Relaxed structures: C2/c Y2SiO5(20-1) on P-3m1 ZrS2(0001)

1 cell of Y2SiO5(20-1) on 5 of ZrS2(0001), with [010] along [1-100]; the film is strained by +2.9% and −5.0% in the plane and +0.8% along its normal. The learned potential PET-MAD placed the film on the substrate, for up to three pairs of terminations. DFT then relaxed up to 6 Å on each side of the interface, with the rest of the substrate held and the rest of the film rigid, and the same atoms of each slab alone.

The interface (60 O, 40 S, 12 Si, 24 Y and 20 Zr atoms), relaxed in r2SCAN+rVV10:
156
Lattice="0 6.3703 0 -9.1947 -3.1851 0 0 0 56" pbc="T T F"
S -7.357 -2.131 6.54
S -5.518 1.054 6.54
S -1.84 1.054 6.54
S -3.679 4.239 6.54
S -0.001 4.239 6.54
Zr -7.359 -0.013 7.979
Zr -3.682 -0.012 7.979
Zr -5.521 3.173 7.979
Zr -1.843 3.173 7.979
Zr -0.004 6.358 7.979
S -5.517 -1.066 9.412
S -7.356 2.12 9.412
S -3.678 2.12 9.412
S 0 2.119 9.412
S -1.839 5.305 9.412
S -7.356 -2.123 12.334
S -5.517 1.062 12.334
S -1.839 1.062 12.334
S -3.678 4.247 12.334
S 0 4.247 12.334
Zr -7.356 0 13.775
Zr -3.678 0 13.775
Zr 0 0 13.775
Zr -5.517 3.185 13.775
Zr -1.839 3.185 13.775
S -5.517 -1.062 15.216
S -7.356 2.123 15.216
S -3.678 2.123 15.216
S 0 2.123 15.216
S -1.839 5.309 15.216
S -7.356 -2.123 18.191
S -5.517 1.062 18.191
S -1.839 1.062 18.191
S -3.678 4.247 18.191
S 0 4.247 18.191
Zr -7.356 0 19.631
Zr -3.678 0 19.631
Zr 0 0 19.631
Zr -5.517 3.185 19.631
Zr -1.839 3.185 19.631
S -5.517 -1.062 21.072
S -7.356 2.123 21.072
S -3.678 2.123 21.072
S 0 2.123 21.072
S -1.839 5.309 21.072
S -5.553 1.062 23.912
S -3.655 4.269 23.862
S -1.619 0.996 24.209
S -7.558 -2.164 24.254
S -9.144 1.316 24.258
Zr -3.641 0.044 25.265
Zr -5.53 3.248 25.28
Zr -1.81 3.229 25.306
Zr -7.34 0.028 25.433
Zr -9.18 3.162 26.337
S -3.67 2.16 26.713
S -5.462 -1.054 26.844
S -2.208 5.182 26.932
S -6.939 2.008 26.962
S -0.046 2.463 27.096
O -9.139 2.993 28.293
O -3.511 0.943 29.325
Y -3.174 3.085 29.421
Y -5.657 0.665 29.62
Si -9.16 2.244 29.723
O -5.446 2.816 29.7
O -6.875 -1.229 29.94
O -1.325 4.537 29.937
O -7.926 1.255 30.044
O -4.267 4.846 30.403
Y -9.01 -0.683 30.512
Si -5.755 4.145 30.564
O -0.083 0.241 30.836
Y -2.678 -0.002 31.032
O -2.036 2.252 31.117
O -4.858 0.657 31.778
O -6.192 3.859 32.092
O -8.802 -0.832 32.66
Y -8.281 3.291 32.926
O -1.669 0.416 33.16
Si -5.211 1.041 33.292
Y -1.858 2.587 33.297
O -2.972 4.553 33.367
O -6.704 1.692 33.539
O -4.06 2.032 33.904
O -0.378 4.773 33.892
Y -5.153 3.978 34.079
Si -1.846 5.484 34.103
O -5.3 -0.219 34.327
Y -7.951 0.048 34.54
O -7.382 -2.158 34.702
O -0.864 2.594 35.382
O -2.263 -0.583 35.621
O -4.948 4.202 36.295
Y -4.374 0.044 36.46
O -7.011 -0.216 36.668
Y -7.169 -2.393 36.903
Si -1.284 2.272 36.899
O -8.266 2.026 36.977
O -2.784 1.635 37.075
O -5.644 1.699 37.488
O -0.161 1.305 37.586
Si -7.143 1.06 37.666
Y -1.255 5.723 37.661
O -1.415 3.547 37.898
Y -4.051 3.286 38.105
O -3.476 -0.871 38.269
O -6.164 3.916 38.944
O -7.564 0.739 39.183
O -1.044 5.493 39.865
Y -0.475 3.287 40.027
O -3.122 3.549 40.238
Si -6.579 -2.13 40.462
Y -3.269 -0.645 40.477
O -4.357 1.31 40.551
O -8.067 -1.462 40.656
O -1.746 1.611 41.045
O -5.457 -1.166 41.147
Y -6.545 0.79 41.22
Si -3.236 2.275 41.236
O -6.689 2.966 41.46
Y -0.145 0.048 41.672
O -8.771 1.027 41.834
O -2.252 -0.591 42.515
O -3.652 2.603 42.754
O -6.337 1.016 43.428
Y -5.763 3.229 43.593
O -8.4 2.969 43.801
Si -2.673 -0.914 44.031
Y -8.558 0.792 44.035
O -0.46 2.026 44.11
O -4.173 4.82 44.207
O -7.045 -1.425 44.478
O -1.548 4.438 44.609
Y -2.605 2.507 44.73
Si -8.506 -2.101 44.786
O -2.762 0.32 45.114
Y -5.452 0.053 45.246
O -4.841 2.265 45.415
O -7.499 0.806 46.066
O -8.827 -2.248 46.349
O -5.452 -1.435 47.016
O -2.429 2.462 46.961
Y -1.828 0.306 47.328
O -0.392 5.016 47.427
Si -7.998 1.39 47.488
Y -4.682 2.766 47.475
O -6.903 2.475 48
O -4.206 0.649 48.076
Y -7.686 -1.831 48.336
Si -4.697 -0.871 48.41
O -3.273 4.624 48.477
O -8.209 0.237 48.611
Y -1.322 3.357 48.568
O -0.714 1.305 48.897
O -5.767 -1.337 49.493

The strained slab of C2/c Y2SiO5(20-1) alone (60 O, 12 Si and 24 Y atoms), relaxed in r2SCAN+rVV10:
96
Lattice="0 6.3703 0 -9.1947 -3.1851 0 0 0 34.56" pbc="T T F"
O -7.947 1.854 6.875
O -3.808 1.334 7.449
O -5.514 3.454 7.714
Y -3.21 3.381 7.782
Si -9.031 2.323 7.944
O -1.267 4.647 7.86
Y -6.024 1.383 8.028
O -0.321 0.661 8.269
O -6.815 -0.675 8.356
Si -5.73 -1.777 8.852
O -4.144 -1.325 8.922
Y -9.046 -0.408 8.872
Y -2.689 0.325 9.007
O -8.296 1.759 9.346
O -2.099 2.48 9.389
O -4.851 1 10.01
O -6.233 3.984 10.261
O -8.884 -0.916 10.924
Y -8.285 3.248 11.111
O -1.755 0.304 11.207
Si -5.186 1.101 11.577
Y -1.926 2.491 11.63
O -2.985 4.421 11.724
O -6.654 1.783 11.868
O -0.359 4.808 12.159
O -4.044 1.999 12.323
Y -5.175 3.967 12.306
Si -1.865 5.443 12.294
O -5.298 -0.21 12.526
Y -7.949 0.058 12.739
O -7.38 -2.149 12.901
O -0.861 2.604 13.581
O -2.26 -0.573 13.821
O -4.946 4.211 14.494
Y -4.371 0.054 14.66
O -7.009 -0.207 14.868
Y -7.166 -2.383 15.102
Si -1.282 2.281 15.098
O -8.263 2.035 15.177
O -2.782 1.645 15.274
O -5.641 1.709 15.687
O -0.158 1.315 15.786
Si -7.141 1.07 15.865
Y -1.252 5.733 15.861
O -1.413 3.556 16.098
Y -4.049 3.296 16.304
O -3.474 -0.862 16.468
O -6.161 3.925 17.143
O -7.561 0.748 17.382
O -1.042 5.503 18.064
Y -0.472 3.297 18.227
O -3.12 3.559 18.438
Si -6.576 -2.12 18.661
Y -3.266 -0.635 18.677
O -4.354 1.32 18.751
O -8.064 -1.452 18.855
O -1.743 1.621 19.244
O -5.454 -1.156 19.347
Y -6.543 0.8 19.419
Si -3.233 2.284 19.436
O -6.687 2.975 19.659
Y -0.143 0.058 19.872
O -8.768 1.037 20.034
O -2.25 -0.581 20.714
O -3.649 2.612 20.953
O -6.335 1.026 21.627
Y -5.76 3.239 21.792
O -8.398 2.979 22
Si -2.671 -0.904 22.231
Y -8.555 0.802 22.235
O -0.458 2.035 22.309
O -4.171 4.83 22.406
O -7.042 -1.415 22.677
O -1.546 4.448 22.808
Y -2.603 2.517 22.93
Si -8.504 -2.091 22.986
O -2.76 0.33 23.313
Y -5.449 0.063 23.446
O -4.839 2.275 23.614
O -7.497 0.816 24.266
O -8.825 -2.239 24.548
O -5.45 -1.425 25.215
O -2.426 2.472 25.16
Y -1.826 0.316 25.527
O -0.389 5.026 25.626
Si -7.995 1.4 25.687
Y -4.68 2.776 25.675
O -6.901 2.484 26.199
O -4.204 0.659 26.275
Y -7.684 -1.822 26.536
Si -4.695 -0.861 26.609
O -3.271 4.634 26.677
O -8.207 0.247 26.811
Y -1.319 3.367 26.767
O -0.712 1.315 27.097
O -5.764 -1.328 27.693
